Relaxed structures: amorphous SiO2/HfO2 with an oxide layer of 50% Be and 50% Yb

Each slab has the added oxide between SiO2 below and HfO2 above. Learned potentials melted, quenched and relaxed it. DFT then relaxed only its middle, for up to 12 steps.

A slab (Be4Hf24O106Si24Yb4), relaxed in r2SCAN:
162
Lattice="10.5 0 0 0 10.5 0 0 0 28" pbc="T T F"
O 0.8 4.905 5.105
O 2.121 7.28 5.089
O 3.674 9.359 5.394
O 4.831 1.484 5.499
O 0.813 2.128 5.451
O 10.127 7.461 5.46
O 3.021 3.514 5.566
Si 0.868 6.426 5.673
O 6.137 9.443 5.73
Si 1.425 3.586 5.854
O 0.05 10.174 5.863
Si 4.831 10.38 5.973
Si 3.241 7.932 6.061
O 5.405 4.219 6.239
O 4.287 6.705 6.246
Si 4.372 2.923 6.255
Si 9.913 8.779 6.414
O 6.742 6.724 6.482
Si 0.687 0.964 6.601
O 8.355 8.876 6.644
Si 6.857 8.357 6.726
Si 5.452 5.758 6.852
O 2.126 0.716 7.343
O 1.055 6.288 7.292
O 1.073 3.748 7.429
O 2.691 8.242 7.579
O 4.603 10.493 7.565
O 10.264 1.556 7.824
O 4.023 2.496 7.798
O 0.096 8.623 7.876
Si 3.498 0.993 8.195
Si 1.317 7.613 8.182
O 6.269 8.581 8.212
O 5.309 5.519 8.459
Si 0.381 2.865 8.583
O 9.586 3.601 9.331
O 1.516 7.293 9.713
Si 6.913 8.933 9.683
O 3.534 0.69 9.756
O 1.364 2.39 9.753
O 6.869 3.642 9.805
Si 5.926 4.983 9.84
O 8.382 8.369 10.008
O 6.893 0.014 10.146
Si 8.382 3.396 10.421
O 7.015 6.024 10.416
O 4.615 4.951 10.796
O 5.937 8.283 10.882
O 8.46 1.868 10.98
O 2.151 4.304 11.216
Si 1.609 7.95 11.189
O 2.243 9.445 11.191
Si 3.15 0.271 11.26
Si 1.564 2.784 11.319
Si 7.734 0.522 11.437
Be 9.186 8.386 11.392
Si 6.8 7.11 11.587
Si 3.307 5.299 11.677
O 8.6 4.3 11.79
O 2.824 6.918 11.798
O 0.155 7.989 11.81
O 2.516 1.615 11.922
O 8.654 9.896 12.171
O 4.426 10.412 12.169
O 0.299 2.874 12.257
O 8.174 7.419 12.44
Be 9.833 3.899 12.629
O 6.736 0.959 12.76
O 5.998 6.363 12.801
O 3.625 5.114 13.236
Si 5.43 0.039 13.399
Yb 7.715 5.336 13.653
Yb 4.262 7.292 13.716
O 6.013 9.057 13.79
O 9.75 4.658 13.999
Be 7.437 1.733 14.109
Yb 8.094 8.991 14.107
O 7.176 3.289 14.263
O 3.008 8.802 14.321
O 4.982 0.86 14.677
O 8.027 0.636 15.033
Yb 3.083 4.332 15.078
O 8.125 6.894 15.247
O 1.364 0.166 15.274
O 1.075 3.258 15.339
Si 0.154 4.6 15.315
O 1.266 5.798 15.365
Be 6.226 3.279 15.453
O 4.208 6.263 15.529
O 4.73 3.26 15.603
Si 2.372 9.455 15.608
Hf 4.697 1.395 16.611
Hf 0.849 1.555 16.569
O 6.704 2.593 16.75
O 9.875 4.968 16.747
O 1.717 8.377 16.69
O 3.49 10.075 16.704
O 9.573 2.51 16.778
O 2.791 2.061 16.953
Hf 8.131 1.11 17.142
O 9.874 10.476 17.084
O 6.299 0.132 17.161
O 2.872 4.803 17.215
O 6.461 5.328 17.163
Hf 8.267 6.373 17.192
Hf 1.316 6.358 17.37
Hf 4.555 6.155 17.457
O 10.117 7.258 17.931
O 5.049 7.991 17.894
O 7.838 8.119 17.937
O 2.847 7.042 18.437
O 0.979 2.426 18.547
O 4.744 2.486 18.471
Hf 6.437 3.679 18.538
Hf 2.999 9.037 18.466
Hf 9.826 9.145 18.544
Hf 2.864 3.358 18.588
Hf 9.812 3.62 18.555
Hf 6.319 9.303 18.602
O 8.1 2.481 18.82
O 1 4.99 18.991
O 8.244 5.063 18.959
O 1.195 9.877 19.017
O 4.701 4.919 19.087
O 4.538 10.206 19.14
O 8.169 10.319 19.052
O 2.883 3.76 20.677
O 6.38 3.761 20.679
O 9.882 3.756 20.681
O 2.882 9.008 20.693
O 6.381 9.009 20.693
O 9.882 9.005 20.692
O 2.883 1.034 20.88
O 6.385 1.034 20.883
O 9.883 1.028 20.885
O 2.882 6.286 20.878
O 6.388 6.286 20.883
O 9.885 6.284 20.879
Hf 1.133 5.171 21.163
Hf 4.634 5.174 21.163
Hf 8.135 5.171 21.166
Hf 1.134 10.419 21.176
Hf 4.633 10.421 21.176
Hf 8.132 10.419 21.178
Hf 2.884 2.51 22.262
Hf 6.384 2.509 22.264
Hf 9.884 2.505 22.265
Hf 2.884 7.752 22.272
Hf 6.385 7.755 22.274
Hf 9.885 7.752 22.272
O 1.136 3.8 22.634
O 4.63 3.802 22.634
O 8.129 3.798 22.636
O 1.134 9.047 22.648
O 4.632 9.047 22.648
O 8.129 9.046 22.65
O 1.134 1.361 22.695
O 4.634 1.363 22.693
O 8.134 1.36 22.698
O 1.133 6.606 22.694
O 4.633 6.607 22.692
O 8.139 6.605 22.697

A slab (Be4Hf24O106Si24Yb4), relaxed in r2SCAN:
162
Lattice="10.5 0 0 0 10.5 0 0 0 28" pbc="T T F"
O 8.537 1.519 5.045
O 7.318 6.586 5.147
O 7.627 9.33 5.081
O 8.149 4.062 5.32
O 9.685 7.836 5.277
O 0.241 3.421 5.388
O 1.026 5.926 5.551
Si 9.214 2.897 5.704
O 5.529 4.662 5.692
Si 8.112 7.9 5.711
Si 7.677 0.293 5.776
O 2.837 4.144 5.939
Si 7.079 5.138 5.882
Si 0.442 7.311 6.13
O 6.146 0.677 6.209
Si 1.261 4.443 6.189
O 1.574 8.473 6.396
Si 4.309 4.074 6.618
O 4.557 2.524 6.93
O 8.451 0.153 7.194
O 9.367 2.627 7.302
O 7.882 7.853 7.332
Si 5.653 1.527 7.529
O 7.405 5.312 7.473
O 10.353 6.924 7.581
O 3.285 7.091 7.693
O 0.984 4.418 7.809
Si 2.449 8.462 7.779
Si 8.473 1.536 8.062
O 7.002 2.208 8.132
O 4.376 4.827 8.052
O 3.362 9.729 8.127
Si 7.291 6.694 8.322
O 5.745 7.101 8.47
Si 4.351 6.326 8.628
O 2.458 1.959 8.681
O 4.982 0.858 8.798
Si 1.565 3.354 9.017
Si 3.382 0.624 9.076
Si 0.002 7.632 9.077
O 1.503 8.231 9.086
O 9.533 8.935 9.361
O 8.938 1.248 9.662
O 7.848 6.537 9.77
O 0.36 2.82 9.906
O 2.331 4.375 9.977
O 4.051 6.23 10.209
O 10.316 6.474 10.212
Si 9.7 10.183 10.425
O 8.832 4.194 10.495
O 0.699 0.134 10.588
O 3.432 0.102 10.576
Si 8.922 5.808 10.745
Si 9.521 2.733 10.758
Si 3.513 4.852 10.949
O 4.437 3.558 11.2
Yb 5.093 9.119 11.192
O 8.951 9.923 11.792
O 6.111 0.09 12.019
Be 5.738 3.455 12.04
O 9.388 2.248 12.222
O 8.459 6.32 12.199
O 5.796 7.297 12.208
Yb 2.04 10.366 12.199
O 6.469 4.709 12.267
O 3.11 5.292 12.459
O 3.521 8.802 12.462
Si 6.891 6.176 12.737
Be 9.883 9.899 13
O 2.106 1.812 13.086
O 0.589 8.907 13.061
O 5.484 2.373 13.155
Si 6.206 0.899 13.41
Yb 3.846 7.044 13.433
Yb 3.512 3.261 13.491
Be 9.051 1.651 13.714
O 7.659 1.095 14.003
O 10.363 0.502 14.057
O 6.793 6.326 14.328
O 5.231 0.053 14.451
O 1.607 3.965 14.762
O 1.953 7.087 14.791
Hf 1.171 1.921 14.916
O 9.587 2.677 14.944
Hf 0.874 8.742 14.991
O 2.614 9.989 15.018
O 3.356 2.174 15.302
O 4.043 5.647 15.255
O 4.531 8.243 15.541
Si 4.184 9.909 15.46
O 9.513 8.278 15.595
Be 7.167 5.852 15.65
Hf 2.086 5.405 15.976
O 8.383 4.949 16.085
Si 8.919 3.349 16.234
Si 4.552 6.789 16.331
O 6.081 6.434 16.774
O 1.452 1.646 16.936
O 0.642 9.728 16.908
O 4.523 0.074 16.964
O 5.299 3.392 17.098
Hf 3.733 2.261 17.191
O 7.906 2.614 17.231
O 10.246 3.766 17.156
O 0.769 6.554 17.169
Hf 9.325 8.977 17.378
O 2.558 4.02 17.494
O 3.397 6.682 17.464
O 7.695 10.072 17.668
Hf 9.534 5.594 17.819
O 8.42 7.289 18.016
Hf 5.985 10.239 18.46
Hf 1.519 0.078 18.562
Hf 1.139 3.095 18.616
Hf 6.565 3.361 18.559
O 7.927 4.946 18.826
Hf 6.638 6.599 18.767
Hf 1.852 7.299 18.782
O 2.729 8.975 18.775
O 2.758 1.668 18.941
O 5.578 1.592 19.085
O 5.605 8.392 19.071
O 0.144 8.506 19.096
O 0.081 1.442 19.188
O 0.336 5.018 19.228
O 5.43 5.06 19.185
O 1.372 3.277 20.789
O 6.62 3.282 20.768
O 1.371 6.781 20.792
O 6.618 6.786 20.771
O 1.372 10.284 20.79
O 6.617 10.292 20.767
O 4.091 3.284 20.972
O 9.345 3.279 20.976
O 4.088 6.785 20.968
O 9.345 6.782 20.979
O 4.088 10.285 20.97
O 9.345 10.281 20.974
Hf 5.205 8.537 21.249
Hf 5.208 1.535 21.251
Hf 10.463 1.53 21.271
Hf 5.206 5.035 21.252
Hf 10.46 5.03 21.273
Hf 10.461 8.533 21.273
Hf 2.627 3.281 22.371
Hf 7.868 3.28 22.357
Hf 2.627 6.783 22.371
Hf 7.868 6.783 22.358
Hf 2.627 10.283 22.372
Hf 7.868 10.284 22.355
O 1.332 1.534 22.748
O 6.575 1.539 22.727
O 1.33 5.032 22.748
O 6.575 5.037 22.725
O 1.331 8.534 22.748
O 6.575 8.542 22.721
O 3.776 1.532 22.788
O 9.018 1.529 22.79
O 3.774 5.034 22.786
O 9.014 5.03 22.789
O 3.775 8.533 22.787
O 9.015 8.533 22.791

A slab (Be4Hf24O106Si24Yb4), relaxed in r2SCAN:
162
Lattice="10.5 0 0 0 10.5 0 0 0 28" pbc="T T F"
O 0.289 7.352 5.083
O 8.168 8.371 5.082
O 7.539 0.433 5.242
O 5.524 9.154 5.213
O 8.546 5.795 5.291
O 2.95 8.216 5.288
O 7.878 3.098 5.617
Si 9.219 7.242 5.616
Si 7.068 9.426 5.684
O 3.415 0.221 5.944
Si 4.06 9.236 5.943
O 9.895 1.526 6.011
O 10.325 4.081 5.988
Si 1.636 7.568 6.01
Si 8.265 1.59 6.119
O 1.94 2.366 6.137
Si 8.732 4.411 6.11
Si 0.412 2.685 6.553
O 2.099 6.208 6.783
Si 2.875 1.327 6.988
O 9.375 7.399 7.234
O 1.203 8.597 7.2
O 7.112 9.356 7.315
O 4.313 8.902 7.494
O 4.19 2.051 7.634
O 7.849 1.303 7.698
O 8.316 4.594 7.654
O 9.588 9.929 7.947
Si 10.303 8.498 7.997
O 1.874 0.763 8.178
O 0.317 2.795 8.182
O 5.764 4.244 8.183
O 3.12 4.274 8.208
Si 2.657 5.803 8.257
Si 8.041 10.284 8.283
Si 4.426 3.384 8.536
Si 7.138 5.011 8.728
O 3.954 6.67 8.713
Si 4.201 8.211 8.918
O 7.175 6.575 9.083
Si 1.082 1.754 9.223
O 1.527 5.953 9.377
O 10.27 7.858 9.49
O 3.087 9.054 9.79
O 7.459 10.153 9.785
O 0.133 0.678 9.984
O 4.626 3.219 10.213
O 7.183 4.276 10.203
O 5.321 8.375 10.193
O 2.035 2.507 10.256
Si 0.506 6.667 10.405
O 4.926 0.357 10.638
Yb 7.643 7.912 10.663
O 9.852 5.546 10.813
Si 4.194 9.44 10.921
Si 6.527 0.39 10.975
Si 6.126 3.376 11.01
O 6.886 1.931 11.059
Be 2.961 3.188 11.2
Si 10.368 0.094 11.465
O 9.465 9.268 11.561
O 1.102 7.292 11.718
O 9.778 1.419 12.178
Si 8.993 5.402 12.209
O 7.856 6.529 12.159
O 6.798 9.959 12.238
O 1.251 10.239 12.28
O 3.707 9.237 12.411
O 2.996 3.831 12.536
O 5.817 3.812 12.518
O 8.541 3.844 12.589
Si 9.384 2.537 13.227
Yb 10.398 8.037 13.324
Si 2.495 9.94 13.263
O 9.958 5.827 13.474
O 0.088 3.216 14.011
O 3.065 0.66 14.069
O 8.184 1.805 14.074
O 8.722 9.061 14.141
Hf 6.597 3.097 14.195
Be 0.313 4.753 14.151
O 1.904 8.774 14.248
Hf 3.306 4.516 14.305
O 4.042 6.351 14.261
Hf 7.195 10.225 14.293
O 5.731 1.3 14.501
O 6.252 8.548 14.878
O 1.515 4.925 15.049
O 4.936 3.61 15.298
O 10.489 7.937 15.61
Hf 4.04 1.367 15.663
O 7.374 4.155 15.722
Hf 4.608 7.607 15.654
O 2.566 2.744 15.751
Be 1.148 3.441 15.765
Si 1.465 8.497 15.851
Yb 8.241 8.155 16.131
O 4.332 9.792 16.269
O 7.943 10.461 16.296
Be 5.782 4.483 16.439
O 2.56 7.433 16.406
O 10.333 3.533 16.625
O 5.302 5.995 16.567
O 1.569 9.907 16.659
O 8.857 6.224 17.032
Hf 8.694 4.206 17.247
O 5.149 1.407 17.457
O 6.368 8.111 17.578
O 5.942 4.093 17.969
Hf 8.737 0.333 18.085
O 8.066 2.416 18.136
O 8.922 8.845 18.08
Hf 5.177 9.687 18.083
Yb 2.221 6.5 18.499
O 4.061 7.985 18.476
Hf 5.593 6.395 18.581
Hf 1.772 9.835 18.623
O 0.842 8.117 18.711
Hf 6.155 2.349 18.799
Hf 9.415 7.035 18.791
O 0.149 0.339 19.024
O 3.636 0.018 19.148
O 6.977 0.23 19.063
O 0.265 5.583 19.077
O 3.899 5.452 19.187
O 7.499 5.843 19.165
O 2.053 1.604 20.78
O 5.549 1.601 20.778
O 9.052 1.599 20.778
O 5.552 6.85 20.776
O 9.054 6.849 20.776
O 2.045 6.852 20.774
O 2.05 4.326 20.969
O 5.552 4.324 20.97
O 9.052 4.321 20.965
O 2.052 9.578 20.971
O 5.551 9.574 20.968
O 9.052 9.574 20.967
Hf 0.302 0.194 21.261
Hf 3.802 0.195 21.262
Hf 7.302 0.192 21.261
Hf 0.3 5.444 21.258
Hf 3.801 5.442 21.258
Hf 7.303 5.441 21.259
Hf 2.051 2.859 22.363
Hf 5.551 2.857 22.361
Hf 9.052 2.857 22.36
Hf 2.05 8.107 22.358
Hf 5.551 8.107 22.358
Hf 9.052 8.106 22.359
O 0.302 1.566 22.734
O 3.802 1.567 22.735
O 7.301 1.565 22.73
O 0.301 6.815 22.732
O 3.797 6.817 22.725
O 7.303 6.815 22.728
O 0.299 4.008 22.787
O 3.801 4.008 22.788
O 7.303 4.008 22.788
O 0.3 9.257 22.788
O 3.802 9.257 22.788
O 7.3 9.256 22.787

A slab (Be4Hf24O106Si24Yb4), relaxed in r2SCAN:
162
Lattice="10.5 0 0 0 10.5 0 0 0 28" pbc="T T F"
O 8.62 4.161 5.015
O 5.714 4.137 5.207
O 0.747 5.16 5.173
O 2.702 7.331 5.3
O 5.277 7.773 5.487
O 3.892 2.138 5.635
O 7.341 6.293 5.624
Si 7.195 4.681 5.685
Si 10.064 4.243 5.835
O 3.81 9.864 5.812
O 3.202 4.806 5.923
Si 2.022 5.938 5.89
Si 4.367 3.67 6.058
Si 3.845 8.242 6.055
O 0.061 2.708 6.184
Si 6.628 7.547 6.341
O 7.486 8.92 6.273
O 9.301 0.423 6.453
Si 3.911 0.792 6.593
Si 8.727 9.537 7.104
O 7.202 4.192 7.223
O 9.757 8.275 7.186
Si 9.943 1.676 7.308
O 9.688 4.899 7.286
O 1.394 6.51 7.272
O 2.667 0.768 7.604
O 5.21 1.019 7.589
O 4.679 3.568 7.647
O 3.847 7.892 7.659
O 6.277 7.185 7.908
Si 0.535 7.675 7.993
Si 8.517 4.153 8.143
O 1.433 8.998 8.237
O 8.979 2.593 8.26
O 0.371 0.977 8.439
Si 1.675 0.043 8.641
Si 5.148 2.332 8.576
O 8.257 10.079 8.555
Si 4.896 7.31 8.765
O 6.527 2.59 9.393
O 8.284 4.945 9.478
O 4.381 5.936 9.465
O 10.466 7.197 9.506
O 4.042 2.184 9.749
O 5.111 8.374 9.967
O 2.295 0.046 10.118
Si 8.529 10.033 10.158
O 8.298 8.436 10.528
O 9.97 10.374 10.744
O 7.508 0.627 10.852
Si 6.992 2.149 10.904
Si 9.556 7.444 10.864
Si 7.865 4.924 11.023
Si 4.702 5.504 11.008
O 6.306 5.329 11.114
Si 4.149 2.556 11.319
O 7.972 3.344 11.495
O 3.906 4.169 11.468
O 8.921 6.062 11.572
Si 4.838 8.321 11.557
Si 2.679 0.067 11.674
O 5.655 2.212 11.841
O 4.285 6.802 11.928
O 3.895 9.536 11.971
O 3.102 1.598 12.091
O 10.378 8.111 12.118
Be 10.474 9.876 12.068
O 6.176 8.482 12.411
O 1.498 9.993 12.581
O 9.859 0.01 13.593
O 7.244 5.671 13.69
O 0.033 2.986 13.82
Be 5.764 6.079 14.037
Be 8.447 6.539 14.01
Yb 0.812 8.381 14.032
Si 6.591 8.537 13.973
O 8.191 8.111 14.064
Si 0.037 1.449 14.282
O 5.069 4.843 14.453
O 6.7 10.03 14.589
O 1.851 6.768 14.811
O 5.712 7.447 14.822
O 1.472 1.056 14.943
Yb 0.803 4.669 15.007
O 9.504 6.003 15.005
Be 4.254 3.756 15.111
Yb 7.015 4.115 15.114
Hf 8.574 9.91 15.285
O 9.292 1.365 15.42
O 2.76 3.552 15.451
O 5.38 2.748 15.631
O 10.139 8.656 15.849
Hf 2.235 1.938 16.604
O 0.38 3.285 16.734
O 7.401 5.662 16.77
Yb 2.555 7.035 16.845
O 7.615 8.298 16.785
Hf 9.272 6.964 16.912
O 4.239 8.454 16.876
O 7.68 0.416 17.012
O 4.007 0.884 17.048
O 7.683 3.033 16.972
O 4.276 5.766 16.998
O 0.611 5.907 17.04
Hf 5.941 1.731 17.219
Hf 5.801 7.22 17.155
O 0.618 0.804 17.313
Hf 9.393 1.908 17.445
O 2.472 3.335 18.228
O 2.141 8.62 18.207
O 9.494 8.55 18.424
Hf 4.002 9.799 18.43
O 5.668 3.291 18.454
Hf 0.668 4.485 18.469
Hf 7.578 4.501 18.503
Hf 4.067 4.564 18.566
Hf 7.653 9.552 18.558
Hf 0.633 9.802 18.594
O 5.902 8.524 18.707
O 9.397 3.382 18.828
O 9.178 5.882 18.776
O 5.851 0.527 18.93
O 9.247 0.569 19.03
O 2.371 5.782 18.98
O 5.919 5.834 18.965
O 2.397 0.474 19.084
O 0.592 4.651 20.614
O 4.09 4.656 20.612
O 7.598 4.651 20.614
O 0.595 9.9 20.622
O 4.094 9.904 20.62
O 7.603 9.899 20.623
O 0.591 1.928 20.817
O 4.092 1.93 20.812
O 7.595 1.926 20.816
O 0.593 7.178 20.815
O 4.095 7.182 20.807
O 7.595 7.179 20.812
Hf 2.341 0.816 21.105
Hf 5.842 0.817 21.104
Hf 9.344 0.814 21.108
Hf 2.344 6.068 21.096
Hf 5.843 6.069 21.095
Hf 9.344 6.066 21.1
Hf 0.591 3.405 22.202
Hf 4.091 3.406 22.196
Hf 7.593 3.403 22.2
Hf 7.597 8.65 22.205
Hf 0.595 8.651 22.206
Hf 4.096 8.652 22.202
O 2.342 2.26 22.627
O 5.84 2.259 22.624
O 9.341 2.257 22.63
O 2.341 4.7 22.571
O 5.84 4.699 22.566
O 9.342 4.699 22.576
O 2.348 7.505 22.624
O 5.844 7.506 22.623
O 9.343 7.504 22.628
O 2.343 9.948 22.578
O 5.846 9.948 22.576
O 9.347 9.946 22.585

A slab (Be4Hf24O106Si24Yb4), relaxed in r2SCAN:
162
Lattice="10.5 0 0 0 10.5 0 0 0 28" pbc="T T F"
O 6.755 5.609 5.204
O 3.919 6.022 5.194
O 9.316 6.219 5.211
O 10.026 8.776 5.21
O 8.464 3.611 5.378
O 1.366 6.71 5.376
O 8.96 0.891 5.593
Si 8.218 5.173 5.777
Si 10.4 7.28 5.778
O 2.693 2.35 5.891
O 5.055 3.831 5.945
Si 5.292 5.45 5.877
O 0.951 0.298 6.058
Si 9.948 10.167 6.06
Si 2.692 6.386 6.228
Si 8.991 2.382 6.297
O 4.995 1.237 6.585
Si 4.161 2.634 6.562
O 0.071 2.704 6.569
Si 1.38 1.749 6.656
O 3.12 7.67 7.122
O 5.401 6.365 7.244
O 5.299 9.043 7.196
O 2.547 5.173 7.321
O 8.339 5.241 7.396
O 10.437 7.407 7.409
O 9.418 9.768 7.559
Si 5.199 0.071 7.711
O 8.08 2.36 7.651
Si 4.609 7.704 7.779
O 3.86 3.095 8.084
O 1.715 1.569 8.22
O 6.625 0.3 8.419
Si 9.597 8.398 8.408
Si 3.162 4.442 8.649
O 3.906 0.121 8.689
O 8.208 7.57 8.678
Si 8.342 5.941 8.837
Si 7.238 1.749 8.884
O 6.194 2.937 9.231
Si 2.728 1.027 9.408
O 4.484 5.079 9.371
O 4.703 7.855 9.389
O 9.755 5.67 9.566
O 2.011 4.405 9.742
O 7.098 5.361 9.712
O 10.443 8.264 9.794
Si 5.845 4.365 9.931
O 7.868 1.272 10.316
O 1.906 0 10.37
O 3.379 2.066 10.495
Si 10.219 6.836 10.623
Si 5.038 8.392 10.868
O 6.324 9.48 10.949
Si 1.637 4.676 11.298
O 1.016 6.206 11.378
Si 7.037 0.458 11.463
O 5.479 4.054 11.496
O 8.903 7.093 11.505
O 0.483 3.579 11.604
O 3.702 8.964 11.551
O 5.738 7.254 11.799
Si 2.351 9.867 11.793
O 5.815 1.313 12.058
Hf 4.282 2.522 12.209
O 2.901 4.488 12.334
O 1.132 8.895 12.29
Hf 7.642 8.291 12.39
O 8.098 10.249 12.46
O 2.781 0.516 12.902
Si 10.271 3.194 12.999
O 8.696 3.64 13.004
Yb 4.937 5.615 13.127
O 10.454 1.66 13.36
Si 0.522 8.367 13.721
O 9.453 7.884 13.841
O 4.687 3.521 13.997
O 6.855 5.356 13.971
Be 9.906 0.539 14.149
O 0.477 4.157 14.124
O 6.855 8.093 14.127
Si 7.791 4.065 14.286
O 1.573 7.389 14.444
O 0.513 9.85 14.523
O 7.16 2.694 14.897
Hf 2.589 0.524 14.986
O 4.09 6.065 15.034
O 4.659 0.8 15.135
Yb 2.424 4.522 15.12
O 2.754 2.453 15.211
O 8.924 0.498 15.335
O 8.772 4.933 15.344
Hf 7.951 6.978 15.269
Be 10.257 4.604 15.392
Be 7.673 1.371 15.576
Be 2.187 8.122 15.675
O 3.254 9.232 15.706
Hf 4.917 2.709 15.836
O 0.668 4.634 16.579
O 6.459 7.164 16.605
O 8.853 8.087 16.649
Hf 10.083 9.733 16.579
O 1.19 0.592 16.66
O 6.706 1.015 16.759
O 3.75 4.163 16.79
O 6.201 4.258 16.751
O 1.072 8.208 16.814
Yb 5.04 9.975 16.807
Hf 4.831 5.889 16.913
O 3.778 0.94 17.637
O 3.597 7.232 17.734
O 9.179 10.369 18.144
O 8.744 2.937 18.177
O 8.699 5.614 18.302
Hf 2.006 0.977 18.426
Hf 10.319 4.323 18.359
Hf 7.168 4.25 18.467
Yb 7.629 7.613 18.451
Hf 1.902 7.689 18.518
Hf 7.592 0.946 18.594
O 6.474 9.655 18.754
O 0.984 2.65 18.911
O 6.119 6.019 18.9
O 6.302 2.514 19.022
O 0.896 6.049 18.968
O 1.442 9.621 18.997
O 4.588 0.835 20.575
O 9.838 0.84 20.572
O 4.592 4.336 20.575
O 9.841 4.341 20.574
O 4.594 7.841 20.578
O 9.845 7.833 20.575
O 1.863 0.835 20.768
O 7.113 0.836 20.771
O 1.867 4.336 20.77
O 7.117 4.337 20.769
O 1.872 7.835 20.769
O 7.119 7.834 20.771
Hf 0.749 2.586 21.056
Hf 5.998 2.586 21.058
Hf 0.751 6.086 21.059
Hf 6.002 6.085 21.059
Hf 0.752 9.583 21.055
Hf 6 9.584 21.06
Hf 3.334 0.834 22.157
Hf 8.584 0.836 22.157
Hf 3.334 4.333 22.159
Hf 8.586 4.336 22.158
Hf 3.338 7.834 22.16
Hf 8.588 7.834 22.159
O 4.626 2.585 22.527
O 9.876 2.588 22.525
O 4.629 6.083 22.528
O 9.88 6.085 22.53
O 4.629 9.586 22.532
O 9.878 9.587 22.523
O 2.185 2.583 22.585
O 7.436 2.587 22.586
O 2.188 6.085 22.588
O 7.439 6.085 22.588
O 2.187 9.583 22.584
O 7.438 9.584 22.585

A slab (Be4Hf24O106Si24Yb4), relaxed in r2SCAN:
162
Lattice="10.5 0 0 0 10.5 0 0 0 28" pbc="T T F"
O 10.09 9.16 5.115
O 9.346 1.275 5.2
O 10.116 6.56 5.185
O 9.196 4.045 5.331
O 2.081 8.043 5.425
Si 0.441 7.893 5.697
O 7.469 5.895 5.865
Si 9.2 10.285 5.891
Si 9.087 5.543 5.976
O 4.703 9.292 6.015
O 7.614 9.796 5.988
Si 9.341 2.633 6.12
O 5.853 1.203 6.182
O 4.55 5.86 6.172
Si 3.198 8.731 6.497
Si 6.062 10.117 6.527
O 5.995 3.833 6.643
Si 6.083 5.442 6.639
O 0.166 2.857 7.022
Si 6.465 2.39 7.125
O 8.076 2.392 7.1
O 2.293 9.936 7.091
O 0.282 7.858 7.338
O 10.027 10.475 7.296
O 1.754 5.787 7.44
Si 3.392 6.002 7.373
O 9.614 5.577 7.553
O 3.493 7.612 7.65
Si 1.002 10.329 7.991
O 6.267 6.156 8.082
Si 0.398 6.431 8.149
O 6.15 9.936 8.143
O 3.85 4.76 8.343
O 1.461 1.271 8.572
O 6.029 2.026 8.642
Si 0.568 2.601 8.564
O 1.526 3.74 9.176
Si 6.309 0.55 9.304
O 0.58 9.515 9.346
O 9.693 2.625 9.409
Si 6.618 6.82 9.537
Si 2.994 4.242 9.598
O 7.871 7.844 9.71
O 7.911 0.59 9.781
O 0.399 6.531 9.78
O 5.215 7.321 10.138
O 6.892 5.388 10.334
Si 8.755 1.863 10.45
O 2.763 5.679 10.359
Yb 9.374 9.218 10.445
O 5.41 0.185 10.571
O 3.688 3.215 10.636
O 7.731 2.954 11.118
Si 1.334 6.065 11.076
O 9.643 1.046 11.503
Si 7.568 4.585 11.492
O 0.864 4.67 11.798
Yb 4.031 7.1 11.753
O 8.967 5.253 11.899
O 1.855 7.145 12.137
Si 5.476 10.339 12.175
Si 3.649 3.225 12.276
O 5.631 8.72 12.427
O 10.052 8.975 12.515
O 3.982 0.075 12.736
O 3.838 4.844 12.659
O 6.756 0.53 12.81
O 2.427 2.228 12.804
O 6.67 4.451 12.841
Si 10.087 4.561 12.85
Be 9.899 1.625 12.916
O 4.913 2.608 13.073
O 9.491 3.084 13.211
Be 5.319 5.101 13.204
O 7.925 7.507 13.222
O 5.347 6.589 13.482
Yb 7.107 2.397 13.555
Si 6.42 7.843 13.624
Be 9.259 8.048 13.565
Si 2.913 0.86 13.682
Si 0.165 9.82 13.828
O 1.741 10.217 13.817
O 9.888 0.693 14.082
O 0.041 5.345 14.155
Be 4.5 2.659 14.709
O 10.143 8.599 14.84
Yb 1.97 5.477 14.865
O 6.337 8.524 15.042
O 3.563 1.385 15.065
O 3.379 3.886 15.114
O 6.015 2.694 15.306
O 1.84 6.893 16.421
O 1.229 4.416 16.679
O 8.306 7.188 16.746
O 1.198 1.907 16.816
O 8.434 1.927 16.794
O 8.398 4.42 16.828
O 4.752 7.016 16.799
O 8.296 9.671 16.841
Hf 2.908 3.139 16.946
O 1.36 9.455 16.929
O 4.748 9.557 16.92
Hf 6.544 8.309 17.007
Hf 9.929 8.466 16.965
Hf 6.754 3.193 17.099
O 4.853 4.014 17.212
Hf 10.058 3.047 17.26
Hf 3.141 8.269 17.252
O 3.266 1.543 18.161
Hf 1.331 0.454 18.28
Hf 8.311 0.501 18.307
O 6.418 1.589 18.258
Hf 4.865 5.682 18.338
Hf 1.38 5.758 18.299
Hf 8.361 5.823 18.283
O 10.223 6.923 18.299
Hf 4.838 0.339 18.406
O 6.57 6.845 18.499
O 10.072 1.629 18.676
O 2.895 4.316 18.708
O 3.064 6.888 18.708
O 10.041 9.64 18.72
O 6.714 4.395 18.814
O 10.132 4.396 18.788
O 6.603 9.595 18.786
O 3.057 9.611 18.852
O 1.33 0.277 20.436
O 4.841 0.272 20.441
O 8.341 0.277 20.438
O 1.325 5.525 20.433
O 4.841 5.522 20.435
O 8.329 5.527 20.436
O 1.33 3.001 20.627
O 4.833 2.996 20.625
O 8.331 3.001 20.629
O 4.838 8.249 20.628
O 8.337 8.25 20.633
O 1.336 8.252 20.623
Hf 3.082 4.115 20.914
Hf 6.582 4.119 20.919
Hf 10.079 4.12 20.917
Hf 3.087 9.368 20.92
Hf 6.589 9.367 20.922
Hf 10.086 9.372 20.92
Hf 1.331 1.535 22.018
Hf 4.834 1.534 22.02
Hf 8.333 1.534 22.02
Hf 1.333 6.785 22.013
Hf 4.835 6.781 22.017
Hf 8.335 6.782 22.021
O 3.083 0.243 22.387
O 6.59 0.244 22.391
O 10.086 0.243 22.394
O 3.082 2.684 22.445
O 6.579 2.685 22.448
O 10.081 2.686 22.447
O 3.083 5.492 22.379
O 6.584 5.492 22.393
O 10.08 5.493 22.389
O 3.083 7.932 22.445
O 10.089 7.935 22.447
O 6.583 7.934 22.45
